Relaxed surfaces of In6AsP5 (P31m)

Miller indices refer to the conventional cell with roughly a = 7.2 Å, c = 6.9 Å. A slab's termination, or an adsorbate's site, needn't be the most stable one. Unless it was free, the lattice is the bulk crystal's, which may come from another functional.

A (10-10) slab (2 As, 12 In and 10 P atoms), relaxed in r2SCAN+rVV10 with the first 8 atoms held:
24
Lattice="6.8614 0 0 0 7.2317 0 0 0 24.778" pbc="T T F"
In 3.452 1.15 11.345
P 6.007 1.188 11.345
As 2.569 3.616 11.345
In 6.8 3.616 11.345
In 0.015 0 13.433
P 2.573 0 13.433
P 6.007 4.83 13.448
In 3.452 4.849 13.48
P 6.078 1.092 7.015
P 2.645 3.739 6.958
In 3.718 1.591 7.634
In 0.297 3.254 7.634
In 3.425 4.817 9.137
In 6.853 0.027 9.203
P 6.001 4.84 9.239
P 2.572 7.226 9.235
P 6.002 1.22 15.509
P 2.571 3.61 15.538
In 3.421 1.19 15.558
In 6.853 3.639 15.574
In 3.714 5.167 17.172
In 0.253 6.873 17.156
P 6.083 4.685 17.772
As 2.667 0.185 17.888

A (10-10) slab (2 As, 12 In and 10 P atoms), relaxed in r2SCAN+rVV10:
24
Lattice="6.8614 0 0 0 7.2317 0 0 0 24.873" pbc="T T F"
P 2.59 0.143 6.991
P 6.033 4.704 7.018
In 3.674 5.22 7.617
In 0.253 6.856 7.684
In 3.382 1.135 9.203
In 6.723 3.627 9.224
P 5.953 1.184 9.316
As 2.51 3.611 9.308
P 2.517 0.008 11.348
In 6.813 0.006 11.436
P 5.948 4.824 11.373
In 3.386 4.842 11.477
In 3.386 1.226 13.396
In 6.813 3.622 13.437
P 5.948 1.209 13.5
P 2.517 3.624 13.525
In 6.723 0.011 15.649
P 5.953 4.8 15.557
As 2.51 7.227 15.565
In 3.382 4.751 15.67
In 0.253 3.24 17.189
In 3.674 1.604 17.256
P 6.033 1.088 17.855
P 2.59 3.759 17.882

A (11-20) slab (3 As, 18 In and 15 P atoms), relaxed in r2SCAN+rVV10 with the first 12 atoms held:
36
Lattice="6.8614 0 0 0 12.5256 0 0 0 22.8044" pbc="T T F"
In 3.452 2.135 10.786
P 6.007 2.103 10.805
P 6.007 6.263 10.831
In 3.452 10.39 10.786
P 6.007 10.423 10.805
In 3.452 6.263 10.868
As 2.569 0 12.019
In 6.8 0 12.019
In 0.015 4.175 12.019
P 2.573 4.175 12.019
In 0.015 8.35 12.019
P 2.573 8.35 12.019
P 6.173 0 7.011
P 6.187 4.164 6.985
P 6.187 8.362 6.985
In 3.839 0 7.734
In 3.843 4.131 7.668
In 3.843 8.394 7.668
In 6.811 2.087 8.338
In 6.719 6.263 8.338
In 6.811 10.439 8.338
P 2.562 2.08 8.362
As 2.538 6.263 8.364
P 2.562 10.446 8.362
P 5.988 4.164 14.443
P 5.988 8.362 14.443
P 5.985 0 14.471
In 3.371 4.142 14.485
In 3.371 8.383 14.485
In 3.376 0 14.564
In 0.404 2.086 15.111
In 0.37 6.263 15.126
In 0.404 10.44 15.111
P 2.73 2.093 15.865
As 2.769 6.263 15.943
P 2.73 10.433 15.865

A (21-30) slab (5 As, 30 In and 25 P atoms), relaxed in r2SCAN+rVV10 with the first 24 atoms held:
60
Lattice="6.8614 0 0 0 19.1332 0 0 0 26.1936" pbc="T T F"
In 0.015 2.733 11.133
P 2.573 2.733 11.133
In 3.452 15.53 11.097
P 6.007 15.502 11.122
In 3.452 11.337 11.904
P 6.007 11.372 11.917
In 0.015 17.767 11.922
P 2.573 17.767 11.922
P 6.007 7.292 12.728
As 2.569 13.667 12.711
In 6.8 13.667 12.711
In 3.452 7.299 12.765
In 3.452 3.23 13.464
P 6.007 3.202 13.489
In 0.015 9.567 13.5
P 2.573 9.567 13.5
In 0.015 5.467 14.289
P 2.573 5.467 14.289
In 3.452 18.17 14.271
P 6.007 18.206 14.284
As 2.569 1.367 15.078
In 6.8 1.367 15.078
In 3.452 14.132 15.132
P 6.007 14.125 15.095
P 6.124 16.738 7.015
In 3.771 17.045 7.735
As 2.686 0.255 7.789
P 6.158 12.672 7.785
In 0.282 18.605 8.307
In 3.826 12.872 8.5
P 6.176 8.601 8.555
In 6.812 14.943 8.719
P 2.561 15.038 8.723
In 3.833 8.794 9.22
P 6.178 4.46 9.371
P 2.555 10.943 9.515
In 6.803 10.891 9.498
In 3.821 4.597 10.009
In 3.431 0.455 10.318
As 2.532 6.83 10.305
In 6.711 6.793 10.278
P 6.012 0.455 10.358
P 5.985 10.043 15.878
In 3.367 10.093 15.918
In 0.003 16.406 15.919
P 2.582 16.405 15.892
In 0.392 12.212 16.16
In 3.364 5.94 16.71
P 5.98 5.927 16.666
In 0.364 8.114 16.944
P 2.733 12.385 16.856
P 5.986 1.847 17.482
In 3.377 1.929 17.563
In 0.394 4.014 17.718
As 2.76 8.29 17.751
In 3.742 17.43 17.902
P 6.094 16.73 18.329
In 0.347 18.958 18.44
P 2.717 4.204 18.469
P 2.68 0.107 19.236
